Relaxed structures from a DFT study of the aqueous equilibrium [Zn(C6H4O2)(H2O)4] + C6H4O2²⁻ ⇌ [Zn(C6H4O2)2(H2O)]²⁻ + 3 H2O; ligand, in any protonation state: catecholate

They can include metastable forms and fragments. Learned potentials proposed many of the starting structures.

A dissolved species (12 C, 8 H, 4 O and 1 Zn atoms, charge -2, singlet), relaxed in B3LYP-D4 in a continuum of water:
25
pbc="F F F"
Zn -0.012 -0.005 0.035
O 0.252 -1.93 -0.381
C 1.447 -2.307 0.098
C 1.943 -3.611 -0.046
C 3.201 -3.973 0.465
C 3.979 -3.025 1.132
C 3.501 -1.713 1.289
C 2.249 -1.33 0.786
O 1.767 -0.085 0.918
H 1.326 -4.347 -0.571
H 3.565 -4.997 0.336
H 4.96 -3.296 1.533
H 4.104 -0.962 1.81
O -0.427 1.323 -1.386
C -1.539 1.985 -1.036
C -2.103 2.991 -1.834
C -3.27 3.667 -1.439
C -3.887 3.339 -0.23
C -3.339 2.333 0.585
C -2.176 1.645 0.209
O -1.63 0.68 0.964
H -1.611 3.242 -2.78
H -3.688 4.448 -2.08
H -4.795 3.86 0.088
H -3.817 2.068 1.534

A dissolved species (12 C, 10 H, 5 O and 1 Zn atoms, charge -2, singlet), relaxed in B3LYP-D4 in a continuum of water:
28
pbc="F F F"
Zn -1.954 1.608 -0.397
O -2.015 -0.012 0.828
C -1.618 -1.092 0.123
C -1.5 -2.361 0.703
C -1.075 -3.468 -0.051
C -0.764 -3.304 -1.403
C -0.874 -2.038 -2.001
C -1.293 -0.917 -1.265
O -1.401 0.3 -1.809
H -1.75 -2.473 1.763
H -0.992 -4.45 0.423
H -0.433 -4.158 -2.001
H -0.628 -1.903 -3.059
O -0.415 2.652 0.293
C 0.788 2.1 0.451
C 1.884 2.49 -0.348
C 3.167 1.965 -0.156
C 3.392 1.018 0.847
C 2.318 0.599 1.643
C 1.033 1.116 1.456
O 0.026 0.702 2.292
H 1.704 3.239 -1.125
H 3.99 2.301 -0.793
H 4.389 0.601 1.01
H 2.464 -0.147 2.43
O -3.44 2.809 -0.624
H -0.805 0.488 1.762
H -4.198 2.335 -0.993

A dissolved species (12 C, 12 H, 6 O and 1 Zn atoms, charge -2, singlet), relaxed in B3LYP-D4 in a continuum of water:
31
pbc="F F F"
Zn 0.644 0.224 0.364
O -1.066 0.551 1.445
C -0.797 0.397 2.742
C -1.761 0.557 3.751
C -1.436 0.385 5.108
C -0.131 0.048 5.474
C 0.851 -0.117 4.481
C 0.548 0.049 3.122
O 1.461 -0.1 2.153
H -2.782 0.822 3.457
H -2.209 0.516 5.872
H 0.133 -0.088 6.527
H 1.878 -0.381 4.757
O 1.485 0.814 -2.641
C 0.545 -0.002 -3.144
C 0.21 0.052 -4.51
C -0.764 -0.781 -5.08
C -1.434 -1.7 -4.271
C -1.122 -1.773 -2.906
C -0.147 -0.95 -2.307
O 0.124 -1.089 -1.005
H 0.745 0.777 -5.131
H -0.99 -0.706 -6.148
H -2.198 -2.361 -4.691
H -1.641 -2.49 -2.262
O 2.775 0.04 -0.527
O 0.652 2.1 -0.632
H 3.349 0.78 -0.279
H -0.251 2.435 -0.743
H 2.392 0.283 -1.434
H 0.94 1.708 -1.542

A dissolved species with 12 outer waters (12 C, 32 H, 16 O and 1 Zn atoms, charge -2, singlet), relaxed in B3LYP-D4 in a continuum of water:
61
pbc="F F F"
Zn 0.121 0.171 0.174
O 1.208 -1.046 1.307
C 0.785 -0.954 2.586
C 1.389 -1.663 3.631
C 0.915 -1.536 4.946
C -0.168 -0.696 5.221
C -0.784 0.019 4.182
C -0.323 -0.1 2.866
O -0.901 0.553 1.833
H 2.235 -2.316 3.403
H 1.397 -2.096 5.752
H -0.54 -0.593 6.244
H -1.633 0.677 4.384
O 1.077 1.484 -0.968
C 0.652 1.34 -2.243
C 1.161 2.114 -3.293
C 0.685 1.942 -4.602
C -0.304 0.992 -4.868
C -0.821 0.207 -3.825
C -0.354 0.368 -2.516
O -0.833 -0.362 -1.483
H 1.931 2.857 -3.072
H 1.092 2.556 -5.41
H -0.679 0.855 -5.886
H -1.596 -0.54 -4.018
O 3.504 -3.563 -0.797
H 3.465 -3.37 -1.745
H 2.557 -3.591 -0.502
O -1.511 3.173 1.607
H -1.273 2.228 1.785
H -0.775 3.509 1.042
O -0.936 -3.002 -1.726
H -0.916 -2.003 -1.697
H -0.643 -3.235 -2.619
O -1.515 4.342 -2.202
H -1.89 5.228 -2.312
H -2.19 3.84 -1.672
O -3.439 0.255 -1.069
H -3.559 0.028 -0.118
H -2.501 -0.007 -1.254
O 0.965 -3.473 0.211
H 0.287 -3.361 -0.5
H 1.044 -2.572 0.63
O 3.78 1.158 -0.757
H 2.804 1.298 -0.832
H 3.861 0.314 -0.256
O 0.442 4.003 -0.21
H -0.188 4.23 -0.93
H 0.75 3.092 -0.455
O -3.214 2.974 -0.586
H -3.294 2.013 -0.804
H -2.671 3.008 0.238
O 3.838 -1.207 0.738
H 3.85 -2.005 0.167
H 2.887 -1.137 1.012
O -3.485 -0.15 1.671
H -2.526 0.107 1.752
H -3.521 -1.074 1.958
O 0.023 -4.958 2.329
H -0.071 -5.868 2.013
H 0.35 -4.454 1.543

A dissolved species with 12 outer waters (12 C, 34 H, 17 O and 1 Zn atoms, charge -2, singlet), relaxed in B3LYP-D4 in a continuum of water:
64
pbc="F F F"
Zn 0.266 -0.541 -0.193
O 0.921 0.476 -1.818
C 2.266 0.506 -1.878
C 2.962 1.085 -2.946
C 4.366 1.097 -2.964
C 5.081 0.527 -1.907
C 4.395 -0.054 -0.828
C 2.994 -0.071 -0.794
O 2.296 -0.611 0.221
H 2.39 1.528 -3.767
H 4.894 1.552 -3.806
H 6.174 0.53 -1.915
H 4.945 -0.503 0.004
O -0.444 -0.183 1.673
C -1.784 -0.334 1.71
C -2.503 -0.41 2.908
C -3.902 -0.543 2.897
C -4.587 -0.599 1.681
C -3.878 -0.527 0.471
C -2.482 -0.392 0.466
O -1.76 -0.305 -0.662
H -1.957 -0.358 3.854
H -4.448 -0.601 3.842
H -5.676 -0.702 1.665
H -4.403 -0.573 -0.487
O 0.055 -2.641 -0.483
H 0.938 -3.08 -0.393
H -0.307 -2.817 -1.371
O 1.081 -1.167 3.626
H 1.906 -0.671 3.406
H 0.442 -0.825 2.94
O 1.645 -3.721 2.907
H 1.41 -2.793 3.185
H 0.8 -4.194 2.883
O -0.602 0.142 -3.992
H 0.032 0.265 -3.233
H -1.368 0.681 -3.716
O -4.399 -1.591 -3.486
H -4.451 -0.624 -3.457
H -3.473 -1.792 -3.207
O -0.202 2.848 -1.278
H -1.109 2.662 -1.596
H 0.277 2.008 -1.514
O 2.57 -3.285 0.307
H 2.588 -2.291 0.311
H 2.288 -3.514 1.224
O -0.146 2.498 1.453
H -0.157 2.641 0.472
H -0.214 1.513 1.567
O -1.794 -2.059 -2.659
H -1.324 -1.463 -3.284
H -1.882 -1.469 -1.859
O 3.22 0.251 2.584
H 2.956 1.198 2.59
H 2.909 -0.08 1.696
O -2.81 3.121 1.984
H -1.858 2.933 1.806
H -2.953 4.01 1.629
O -2.511 1.586 -2.338
H -3.458 1.759 -2.241
H -2.297 0.856 -1.682
O 2.366 2.921 2.429
H 1.442 2.819 2.082
H 2.265 3.369 3.282
